Relaxed structures: I4/m Hf5Te4(110) on C2/c CaGa4O7(110)

3 cells of Hf5Te4(110) on 2 of CaGa4O7(110), with [1-11] along [1-10]; the film is strained by +3.8% and −1.1% in the plane and −0.7% along its normal. The learned potential PET-MAD placed the film on the substrate, for up to three pairs of terminations. DFT then relaxed up to 6 Å on each side of the interface, with the rest of the substrate held and the rest of the film rigid, and the same atoms of each slab alone.

The interface (12 Ca, 48 Ga, 30 Hf, 84 O and 24 Te atoms), relaxed in r2SCAN+rVV10:
198
Lattice="-1.6825 7.8005 0 -11.2373 0 0 0 0 50.4" pbc="T T F"
O -7.974 6.097 7.142
O -2.356 6.097 7.142
O -8.658 1.965 7.835
O -3.04 1.965 7.835
Ga -12.091 5.439 7.755
Ga -6.472 5.439 7.755
O -10.842 6.653 8.078
O -5.224 6.653 8.078
Ca -10.413 0.829 8.255
Ca -4.795 0.829 8.255
O -11.997 3.865 8.617
O -6.379 3.865 8.617
Ga -9.123 6.284 8.568
Ga -3.505 6.284 8.568
Ga -8.107 3.064 9.066
Ga -2.488 3.064 9.066
O -9.206 4.598 9.438
O -3.587 4.598 9.438
O -8.215 7.569 9.493
O -2.596 7.569 9.493
Ga -10.8 3.843 10.086
Ga -5.181 3.843 10.086
O -10.47 2.062 10.25
O -4.851 2.062 10.25
O -7.637 2.489 10.768
O -2.018 2.489 10.768
Ga -7.124 0.732 10.9
Ga -1.506 0.732 10.9
O -10.452 7.767 11.449
O -4.833 7.767 11.449
O -11.43 4.8 11.47
O -5.811 4.8 11.47
Ga -9.933 1.359 11.854
Ga -4.314 1.359 11.854
O -5.973 0.642 12.375
O -0.354 0.642 12.375
Ga -10.573 6.132 12.36
Ga -4.955 6.132 12.36
Ca -7.579 3.85 12.66
Ca -1.96 3.85 12.66
O -8.846 5.765 12.851
O -3.227 5.765 12.851
O -9.348 2.442 13.17
O -3.729 2.442 13.17
Ga -7.764 7.047 13.631
Ga -2.146 7.047 13.631
O -11.655 6.465 13.824
O -6.037 6.465 13.824
O -11.931 3.424 14.537
O -6.312 3.424 14.537
Ga -10.203 2.841 14.73
Ga -4.585 2.841 14.73
O -8.62 7.447 15.191
O -3.001 7.447 15.191
O -9.121 4.124 15.509
O -3.503 4.124 15.509
Ca -10.388 6.039 15.7
Ca -4.77 6.039 15.7
O -10.312 1.446 15.986
O -4.693 1.446 15.986
Ga -7.394 3.757 16.001
Ga -1.775 3.757 16.001
Ga -6.344 0.714 16.52
Ga -0.725 0.714 16.52
O -7.503 2.123 16.926
O -1.884 2.123 16.926
O -12.157 5.11 16.874
O -6.538 5.11 16.874
Ga -9.153 1.384 17.451
Ga -3.534 1.384 17.451
O -10.388 7.409 17.602
O -4.77 7.409 17.602
O -5.897 0.008 18.157
O -0.278 0.008 18.157
Ga -7.132 6.033 18.308
Ga -1.513 6.033 18.308
O -8.782 5.293 18.833
O -3.163 5.293 18.833
O -9.746 2.307 18.885
O -4.128 2.307 18.885
Ga -9.941 6.703 19.239
Ga -4.322 6.703 19.239
Ga -8.891 3.66 19.758
Ga -3.272 3.66 19.758
O -11.591 5.971 19.773
O -5.973 5.971 19.773
Ca -11.515 1.378 20.059
Ca -5.896 1.378 20.059
O -7.163 3.292 20.25
O -1.545 3.292 20.25
O -9.348 7.77 20.568
O -3.729 7.77 20.568
Ga -11.7 4.575 21.029
Ga -6.082 4.575 21.029
O -9.973 3.993 21.222
O -4.354 3.993 21.222
O -10.248 0.952 21.935
O -4.63 0.952 21.935
Ga -8.521 0.369 22.128
Ga -2.902 0.369 22.128
O -6.937 4.974 22.589
O -1.319 4.974 22.589
O -7.439 1.652 22.908
O -1.82 1.652 22.908
Ca -8.706 3.567 23.099
Ca -3.087 3.567 23.099
Ga -11.344 1.272 23.388
Ga -5.72 1.278 23.392
O -4.748 6.823 23.454
O -10.349 6.877 23.5
Ga -6.41 6.049 23.935
Ga -12.012 6.077 23.913
O -10.455 2.649 24.165
O -4.877 2.667 24.201
O -1.962 7.456 24.339
O -7.539 7.478 24.384
Ga -3.597 6.671 24.912
O -3.01 4.938 24.999
O -8.629 4.996 25.019
Ga -9.195 6.751 24.971
O -11.479 5.346 25.509
O -5.891 5.322 25.547
Ga -11.115 3.541 25.575
Ga -5.508 3.518 25.654
O -1.484 2.614 25.901
O -7.125 2.676 26.109
Ga -2.633 3.977 26.51
O -4.11 7.469 26.476
Ga -8.293 4.073 26.57
O -9.623 7.512 26.592
O -9.963 3.439 26.992
O -4.3 3.414 27.031
Ga -1.435 1.09 27.056
Ga -7.18 1.225 27.334
Ca -6.121 6.651 27.436
O -10.943 0.692 27.528
Ca -11.547 6.518 27.492
O -5.436 0.874 27.804
O -1.683 4.626 27.954
O -7.529 4.78 28.085
O -2.359 1.933 28.431
Ga -10.354 2.256 28.486
O -8.288 2.059 28.648
Ga -4.546 2.359 28.638
Hf -1.55 3.399 29.492
Hf -7.749 3.711 29.773
Te -10.189 5.431 30.404
Te -2.665 5.861 30.761
Te -6.354 6.079 30.76
Hf -4.679 3.686 31.001
Te -10.238 1.443 31.509
Te -6.525 1.509 31.522
Te -2.718 1.535 31.602
Hf -11.865 6.584 32.715
Hf -8.486 6.59 32.657
Hf -4.503 6.685 32.795
Hf -10.147 4.013 33.097
Hf -6.614 4.103 33.16
Hf -2.619 4.083 33.207
Hf -8.39 1.475 33.704
Hf -0.811 1.526 33.714
Hf -4.645 1.56 33.678
Te -6.47 6.704 34.871
Te -2.614 6.7 34.913
Te -10.158 6.685 35.004
Hf -12.065 4.555 35.579
Hf -8.319 4.555 35.579
Hf -4.573 4.555 35.579
Te -10.215 2.316 35.7
Te -6.47 2.316 35.7
Te -2.724 2.316 35.7
Te -12.043 5.896 38.153
Te -8.298 5.896 38.153
Te -4.552 5.896 38.153
Hf -10.194 3.658 38.274
Hf -6.448 3.658 38.274
Hf -2.702 3.658 38.274
Te -8.351 1.495 38.932
Te -4.605 1.495 38.932
Te -0.859 1.495 38.932
Hf -10.162 6.655 40.243
Hf -6.417 6.655 40.243
Hf -2.671 6.655 40.243
Hf -12.068 4.105 40.605
Hf -8.323 4.105 40.605
Hf -4.577 4.105 40.605
Hf -10.225 1.552 41.155
Hf -6.479 1.552 41.155
Hf -2.734 1.552 41.155
Te -12.04 6.77 42.493
Te -8.295 6.77 42.493
Te -4.549 6.77 42.493
Hf -10.193 4.592 42.765
Hf -6.447 4.592 42.765
Hf -2.701 4.592 42.765
Te -8.338 2.424 43.208
Te -4.592 2.424 43.208
Te -0.846 2.424 43.208

The strained slab of I4/m Hf5Te4(110) alone (30 Hf and 24 Te atoms), relaxed in r2SCAN+rVV10:
54
Lattice="-1.6825 7.8005 0 -11.2373 0 0 0 0 25.6" pbc="T T F"
Te -10.174 5.781 6.533
Te -6.428 5.781 6.532
Te -2.682 5.781 6.532
Hf -8.321 3.622 6.974
Hf -4.575 3.622 6.974
Hf -0.83 3.622 6.974
Te -10.222 1.45 7.249
Te -6.476 1.45 7.249
Te -2.731 1.449 7.249
Hf -12.024 6.696 8.582
Hf -8.278 6.696 8.582
Hf -4.533 6.696 8.582
Hf -10.191 4.079 9.13
Hf -6.445 4.079 9.13
Hf -2.7 4.079 9.13
Hf -8.354 1.498 9.493
Hf -4.609 1.498 9.493
Hf -0.863 1.498 9.493
Te -10.151 6.684 10.789
Te -6.405 6.684 10.789
Te -2.659 6.684 10.789
Hf -12.057 4.534 11.461
Hf -8.311 4.534 11.461
Hf -4.565 4.534 11.461
Te -10.207 2.295 11.582
Te -6.461 2.295 11.582
Te -2.716 2.295 11.582
Te -12.035 5.874 14.035
Te -8.289 5.874 14.035
Te -4.544 5.874 14.035
Hf -10.185 3.636 14.156
Hf -6.439 3.636 14.156
Hf -2.694 3.636 14.156
Te -8.343 1.474 14.814
Te -4.597 1.474 14.814
Te -0.851 1.474 14.814
Hf -10.154 6.633 16.125
Hf -6.409 6.633 16.125
Hf -2.663 6.633 16.125
Hf -12.06 4.083 16.487
Hf -8.314 4.083 16.487
Hf -4.568 4.083 16.487
Hf -10.217 1.53 17.037
Hf -6.471 1.53 17.037
Hf -2.725 1.53 17.037
Te -12.032 6.749 18.375
Te -8.286 6.749 18.375
Te -4.541 6.749 18.375
Hf -10.185 4.571 18.647
Hf -6.439 4.571 18.647
Hf -2.693 4.571 18.647
Te -8.329 2.402 19.09
Te -4.584 2.402 19.09
Te -0.838 2.402 19.09
